Relaxed structures: Cmcm TiSi2(010) on Fm-3m NbN(100)

4 cells of TiSi2(010) on 5 of NbN(100), with [001] along [01-3]; the film is strained by −1.1% and −2.3% in the plane and +1.0% along its normal. The learned potential PET-MAD placed the film on the substrate, for up to three pairs of terminations. DFT then relaxed up to 6 Å on each side of the interface, with the rest of the substrate held and the rest of the film rigid, and the same atoms of each slab alone.

The interface (30 N, 30 Nb, 32 Si and 16 Ti atoms), relaxed in r2SCAN+rVV10:
108
Lattice="3.1143 6.2286 0 -6.2286 3.1143 0 0 0 38.4" pbc="T T F"
N -6.221 3.116 6.742
N -3.106 3.116 6.742
N 0.008 3.116 6.742
N -3.106 6.23 6.742
N 0.008 6.23 6.742
Nb -1.551 1.558 7.017
Nb -4.666 4.672 7.017
Nb -1.551 4.672 7.017
Nb 1.563 4.672 7.017
Nb -1.551 7.786 7.017
Nb 0.001 0.001 8.939
Nb -3.113 3.116 8.939
Nb 0.001 3.116 8.939
Nb -3.114 6.23 8.939
Nb 0.001 6.23 8.939
N -1.556 1.559 9.127
N -4.67 4.673 9.127
N -1.556 4.673 9.127
N 1.558 4.673 9.127
N -1.556 7.788 9.127
N 0 0 11.293
Nb -1.557 1.557 11.293
N -3.114 3.114 11.293
N 0 3.114 11.293
Nb -4.671 4.671 11.293
Nb -1.557 4.671 11.293
Nb 1.557 4.671 11.293
N -3.114 6.229 11.293
N 0 6.229 11.293
Nb -1.557 7.786 11.293
Nb -0.034 0.232 13.402
Nb 0.025 2.915 13.442
Nb -3.007 3.257 13.406
Nb -0.17 6.24 13.443
Nb -2.9 6.259 13.428
N -1.555 8.004 13.408
N 1.58 4.687 13.479
N -1.717 1.556 13.574
N -1.423 4.585 13.604
N -4.519 4.73 13.558
Nb -1.534 7.7 15.528
N -3.076 3.044 15.623
N -6.125 3.121 15.591
N -0.016 6.182 15.638
N -3.15 6.261 15.615
N 0.022 3.134 15.734
Nb -1.505 1.506 15.813
Nb -4.601 4.67 15.841
Nb 1.575 4.743 15.792
Nb -1.6 4.654 15.868
N -1.534 7.8 17.649
Nb 2.918 6.193 17.748
Nb -3.145 3.358 17.794
Nb -3.04 6.035 17.787
Nb 0.247 6.312 17.797
N 1.662 4.515 18.018
N -1.623 1.747 18.054
Nb 0.008 3.131 18.084
N -4.831 4.604 18.055
N -1.363 4.793 18.062
Si -1.55 7.818 19.509
Ti -5.352 4.003 20.129
Ti -0.865 5.41 20.14
Ti -3.966 7.165 20.127
Ti -2.269 2.274 20.164
Si 0.007 3.147 20.768
Si -3.116 4.713 20.76
Si 1.558 6.27 20.758
Si -3.967 2.979 22.074
Si -2.263 6.455 22.059
Si -0.753 1.603 22.349
Si 0.754 4.704 22.342
Ti -1.611 3.947 22.908
Ti -4.618 5.476 22.907
Ti 0.033 7.024 22.963
Ti -3.152 8.624 22.963
Si -2.339 2.378 24.924
Si -0.001 3.153 24.927
Si -5.445 3.936 24.925
Si -3.115 4.711 24.926
Si -0.787 5.486 24.924
Si -3.892 7.041 24.924
Si -1.56 7.824 24.936
Si 1.556 6.268 24.952
Ti -0.78 1.595 26.939
Ti -3.895 3.153 26.939
Ti 0.777 4.71 26.939
Ti -2.337 6.267 26.939
Si -1.559 3.931 27.571
Si -4.673 5.489 27.571
Si -0.002 7.046 27.571
Si -3.116 8.603 27.571
Si -2.338 2.373 29.206
Si -5.452 3.93 29.206
Si -0.78 5.487 29.206
Si -3.895 7.045 29.206
Ti -0.001 3.151 29.716
Ti -3.115 4.708 29.716
Ti 1.557 6.266 29.716
Ti -1.558 7.823 29.716
Si -0.774 1.595 31.755
Si -3.888 3.152 31.755
Si -1.557 3.931 31.761
Si 0.783 4.709 31.755
Si -4.671 5.488 31.761
Si -2.331 6.266 31.755
Si 0 7.045 31.761
Si -3.114 8.602 31.761

The strained slab of Cmcm TiSi2(010) alone (32 Si and 16 Ti atoms), relaxed in r2SCAN+rVV10:
48
Lattice="3.1143 6.2286 0 -6.2286 3.1143 0 0 0 25.6" pbc="T T F"
Si -1.494 7.92 6.808
Ti -2.331 2.443 7.48
Si 0.063 3.248 7.541
Ti -5.372 3.964 7.48
Ti -0.73 5.646 7.48
Ti -3.771 7.167 7.48
Si 1.62 6.362 7.904
Si -3.051 4.805 7.969
Si -0.678 1.765 9.432
Si -3.918 3.07 9.358
Si 0.805 4.731 9.432
Si -2.184 6.539 9.358
Ti -1.569 4.064 10.144
Ti -4.532 5.545 10.145
Ti 0.152 7.096 10.202
Ti -3.139 8.742 10.202
Si -2.271 2.473 12.156
Si 0.064 3.248 12.159
Si -5.384 4.03 12.156
Si -3.05 4.805 12.175
Si -0.718 5.58 12.156
Si 1.621 6.363 12.193
Si -3.83 7.137 12.156
Si -1.493 7.92 12.165
Ti -0.715 1.691 14.174
Ti -3.829 3.248 14.174
Ti 0.842 4.806 14.174
Ti -2.272 6.363 14.174
Si -1.493 4.027 14.806
Si -4.607 5.584 14.806
Si 0.064 7.142 14.806
Si -3.05 8.699 14.806
Si -2.272 2.469 16.441
Si -5.386 4.026 16.441
Si -0.715 5.583 16.441
Si -3.829 7.14 16.441
Ti 0.065 3.247 16.951
Ti -3.049 4.804 16.951
Ti 1.622 6.361 16.951
Ti -1.492 7.918 16.951
Si -0.708 1.691 18.99
Si -3.823 3.248 18.99
Si -1.491 4.027 18.996
Si 0.849 4.805 18.99
Si -4.606 5.584 18.996
Si -2.265 6.362 18.99
Si 0.066 7.141 18.996
Si -3.049 8.698 18.996

The interface (30 N, 30 Nb, 32 Si and 16 Ti atoms), relaxed in r2SCAN+rVV10:
108
Lattice="3.1143 6.2286 0 -6.2286 3.1143 0 0 0 40.32" pbc="T T F"
N -6.221 3.116 7.418
N -3.106 3.116 7.418
N 0.008 3.116 7.418
N -3.106 6.23 7.418
N 0.008 6.23 7.418
Nb -1.551 1.558 7.693
Nb -4.666 4.672 7.693
Nb -1.551 4.672 7.693
Nb 1.563 4.672 7.693
Nb -1.551 7.786 7.693
Nb 0.001 0.001 9.616
Nb -3.113 3.116 9.616
Nb 0.001 3.116 9.616
Nb -3.114 6.23 9.616
Nb 0.001 6.23 9.616
N -1.556 1.559 9.803
N -4.67 4.673 9.803
N -1.556 4.673 9.803
N 1.558 4.673 9.803
N -1.556 7.788 9.803
N 0 0 11.969
Nb -1.557 1.557 11.969
N -3.114 3.114 11.969
N 0 3.114 11.969
Nb -4.671 4.671 11.969
Nb -1.557 4.671 11.969
Nb 1.557 4.671 11.969
N -3.114 6.229 11.969
N 0 6.229 11.969
Nb -1.557 7.786 11.969
N -1.511 1.385 14.067
N 1.416 4.604 14.077
N -4.667 4.685 14.119
N -1.595 4.854 14.057
N -1.351 7.816 14.066
Nb -2.926 3.118 14.194
Nb -0.203 3.135 14.175
Nb -3.073 6.435 14.192
Nb -3.097 9.167 14.208
Nb 0.041 6.2 14.433
Nb -1.61 1.61 16.302
Nb -4.706 4.615 16.305
Nb -1.505 4.643 16.295
Nb 1.583 4.715 16.312
Nb -1.595 7.743 16.264
N 0.032 3.104 16.407
N -3.127 6.192 16.442
N -0.005 0.012 16.495
N -3.15 3.115 16.474
N -0.012 6.242 16.631
N -1.507 1.621 18.438
N -1.518 4.603 18.426
N 1.532 4.606 18.439
N -4.714 4.731 18.413
N -1.567 7.793 18.529
Nb -3.144 3.194 18.869
Nb -3.071 6.155 18.868
Nb 3.039 6.186 18.875
Nb 0.097 6.268 18.879
Nb 0.007 3.108 18.99
Si -1.556 7.785 20.477
Si -3.121 4.672 20.998
Si 1.562 6.236 21.013
Si 0.003 3.116 21.479
Ti -2.365 2.33 21.581
Ti -5.442 3.856 21.585
Ti -0.795 5.481 21.585
Ti -3.857 7.021 21.573
Si -0.787 1.554 23.583
Si -3.881 3.1 23.555
Si -1.559 3.903 23.581
Si 0.788 4.678 23.581
Si -4.67 5.445 23.576
Si -2.347 6.25 23.557
Si -0.017 7.002 23.555
Si -3.097 8.574 23.554
Ti 0 3.117 25.576
Ti -3.114 4.676 25.585
Ti 1.557 6.231 25.59
Ti -1.558 7.789 25.591
Si -2.336 2.339 26.165
Si -5.45 3.896 26.165
Si -0.779 5.453 26.165
Si -3.893 7.01 26.165
Si -1.556 3.895 27.766
Si -4.67 5.452 27.766
Si 0.001 7.009 27.766
Si -3.113 8.566 27.766
Ti -0.776 1.559 28.348
Ti -3.89 3.116 28.348
Ti 0.781 4.673 28.348
Ti -2.333 6.23 28.348
Si -2.332 2.338 30.363
Si 0.003 3.117 30.355
Si -5.446 3.895 30.363
Si -3.111 4.674 30.355
Si -0.775 5.452 30.363
Si 1.56 6.232 30.355
Si -3.889 7.01 30.363
Si -1.554 7.789 30.355
Ti -1.558 3.893 32.327
Ti -4.672 5.45 32.327
Ti -0.001 7.007 32.327
Ti -3.115 8.564 32.327
Si -0.779 1.557 32.962
Si -3.893 3.114 32.962
Si 0.778 4.671 32.962
Si -2.336 6.228 32.962

The strained slab of Cmcm TiSi2(010) alone (32 Si and 16 Ti atoms), relaxed in r2SCAN+rVV10:
48
Lattice="3.1143 6.2286 0 -6.2286 3.1143 0 0 0 25.6" pbc="T T F"
Si -0.013 3.118 6.921
Si -3.127 4.675 6.922
Si 1.544 6.232 6.921
Si -1.57 7.789 6.922
Ti -2.349 2.339 7.404
Ti -5.463 3.896 7.403
Ti -0.792 5.454 7.403
Ti -3.906 7.011 7.404
Si -0.791 1.56 9.383
Si -3.906 3.117 9.383
Si -1.571 3.896 9.385
Si 0.765 4.675 9.384
Si -4.685 5.453 9.385
Si -2.349 6.232 9.383
Si -0.014 7.01 9.385
Si -3.128 8.568 9.385
Ti -0.014 3.118 11.397
Ti -3.129 4.675 11.397
Ti 1.543 6.232 11.397
Ti -1.572 7.789 11.397
Si -2.35 2.339 12.007
Si -5.465 3.897 12.007
Si -0.793 5.454 12.007
Si -3.908 7.011 12.007
Si -1.57 3.895 13.608
Si -4.685 5.452 13.608
Si -0.013 7.01 13.608
Si -3.127 8.567 13.608
Ti -0.79 1.559 14.189
Ti -3.905 3.116 14.189
Ti 0.767 4.674 14.189
Ti -2.348 6.231 14.189
Si -2.346 2.339 16.205
Si -0.011 3.118 16.196
Si -5.461 3.896 16.205
Si -3.126 4.675 16.196
Si -0.789 5.453 16.205
Si 1.546 6.232 16.196
Si -3.904 7.01 16.205
Si -1.569 7.789 16.196
Ti -1.572 3.893 18.168
Ti -4.686 5.45 18.168
Ti -0.015 7.007 18.168
Ti -3.129 8.565 18.168
Si -0.794 1.557 18.803
Si -3.908 3.114 18.803
Si 0.763 4.672 18.803
Si -2.351 6.229 18.803

The interface (30 N, 30 Nb, 32 Si and 16 Ti atoms), relaxed in r2SCAN+rVV10:
108
Lattice="3.1143 6.2286 0 -6.2286 3.1143 0 0 0 38.4" pbc="T T F"
N -6.221 3.116 6.587
N -3.106 3.116 6.587
N 0.008 3.116 6.587
N -3.106 6.23 6.587
N 0.008 6.23 6.587
Nb -1.551 1.558 6.862
Nb -4.666 4.672 6.862
Nb -1.551 4.672 6.862
Nb 1.563 4.672 6.862
Nb -1.551 7.786 6.862
Nb 0.001 0.001 8.785
Nb -3.113 3.116 8.785
Nb 0.001 3.116 8.785
Nb -3.114 6.23 8.785
Nb 0.001 6.23 8.785
N -1.556 1.559 8.973
N -4.67 4.673 8.973
N -1.556 4.673 8.973
N 1.558 4.673 8.973
N -1.556 7.788 8.973
N 0 0 11.138
Nb -1.557 1.557 11.138
N -3.114 3.114 11.138
N 0 3.114 11.138
Nb -4.671 4.671 11.138
Nb -1.557 4.671 11.138
Nb 1.557 4.671 11.138
N -3.114 6.229 11.138
N 0 6.229 11.138
Nb -1.557 7.786 11.138
Nb -0.02 0.17 13.327
Nb 0.004 2.918 13.274
Nb -3.1 2.965 13.308
N -1.557 4.478 13.319
N -4.505 4.666 13.329
N 1.535 4.65 13.275
Nb -2.96 6.223 13.299
Nb -0.218 6.197 13.296
N -1.692 1.429 13.362
N -1.661 7.901 13.389
N 0.127 6.252 15.442
N -3.135 3.101 15.516
N -0.047 3.249 15.464
Nb -4.887 4.632 15.507
Nb -1.596 4.843 15.507
N -3.277 6.176 15.505
Nb -1.422 1.579 15.598
Nb 1.585 4.684 15.564
Nb -1.562 7.623 15.609
N -3.113 9.226 15.572
N -1.566 4.599 17.648
N 1.57 4.699 17.644
N -1.551 1.445 17.686
Nb -0.019 2.976 17.672
Nb -3.162 3.165 17.695
N -4.712 4.606 17.652
Nb -3.036 6.24 17.713
Nb -0.096 6.157 17.666
N -1.615 7.844 17.723
Nb 3.082 6.189 18.423
Si -2.377 3.049 20.392
Si -0.037 3.833 20.42
Si -3.13 5.387 20.428
Si -0.789 6.172 20.381
Si 0.717 1.546 20.485
Si 1.515 6.909 20.536
Si -3.879 7.681 20.462
Si -1.572 8.554 20.545
Ti -0.81 2.286 22.513
Ti -3.904 3.841 22.526
Ti 0.743 5.382 22.515
Ti -2.348 6.937 22.505
Si -1.579 4.612 23.134
Si -4.694 6.17 23.137
Si -0.023 7.725 23.146
Si -3.139 9.283 23.082
Si -2.357 3.055 24.73
Si -5.477 4.602 24.712
Si -0.803 6.167 24.73
Si -3.913 7.735 24.713
Ti -0.023 3.833 25.298
Ti -3.138 5.39 25.298
Ti 1.534 6.947 25.298
Ti -1.581 8.504 25.298
Si -0.802 2.275 27.292
Si -3.916 3.832 27.292
Si -1.58 4.611 27.285
Si 0.756 5.39 27.292
Si -4.695 6.168 27.285
Si -2.359 6.947 27.292
Si -0.023 7.725 27.285
Si -3.138 9.282 27.285
Ti -2.36 3.052 29.246
Ti -5.474 4.609 29.246
Ti -0.803 6.166 29.246
Ti -3.917 7.723 29.246
Si -0.024 3.832 29.975
Si -3.139 5.39 29.975
Si 1.533 6.947 29.975
Si -1.582 8.504 29.975
Si -0.804 2.277 31.733
Si -3.918 3.834 31.733
Si 0.753 5.391 31.733
Si -2.361 6.949 31.733
Ti -1.582 4.612 31.905
Ti -4.696 6.169 31.905
Ti -0.025 7.726 31.905
Ti -3.139 9.283 31.905

The strained slab of Cmcm TiSi2(010) alone (32 Si and 16 Ti atoms), relaxed in r2SCAN+rVV10:
48
Lattice="3.1143 6.2286 0 -6.2286 3.1143 0 0 0 25.6" pbc="T T F"
Si -1.573 1.042 6.977
Si 0.762 1.821 7.02
Si -4.689 2.599 6.977
Si -2.352 3.378 7.02
Si -0.016 4.156 6.977
Si 2.319 4.934 7.02
Si -3.132 5.714 6.978
Si -0.796 6.491 7.02
Ti -0.796 2.599 9.165
Ti -3.91 4.156 9.165
Ti 0.761 5.713 9.165
Ti -2.353 7.27 9.165
Si -0.017 0.263 9.61
Si -3.132 1.82 9.611
Si 1.54 3.377 9.61
Si -1.574 4.935 9.61
Si 0.761 1.82 11.256
Si -2.353 3.377 11.257
Si 2.318 4.935 11.256
Si -0.796 6.492 11.257
Ti -1.574 1.042 11.906
Ti -4.689 2.599 11.906
Ti -0.017 4.156 11.906
Ti -3.132 5.713 11.906
Si -0.017 0.263 13.894
Si -3.132 1.82 13.894
Si -0.795 2.599 13.9
Si 1.54 3.377 13.894
Si -3.91 4.156 13.9
Si -1.574 4.934 13.894
Si 0.762 5.713 13.9
Si -2.353 7.27 13.9
Ti 0.76 1.818 15.854
Ti -2.354 3.375 15.854
Ti 2.318 4.933 15.854
Ti -0.797 6.49 15.854
Si -1.575 1.042 16.583
Si -4.69 2.599 16.583
Si -0.018 4.156 16.583
Si -3.133 5.713 16.583
Si -0.797 2.601 18.342
Si -3.912 4.158 18.342
Si 0.76 5.715 18.342
Si -2.355 7.272 18.342
Ti -0.019 0.264 18.513
Ti -3.133 1.821 18.513
Ti 1.538 3.378 18.513
Ti -1.576 4.935 18.513
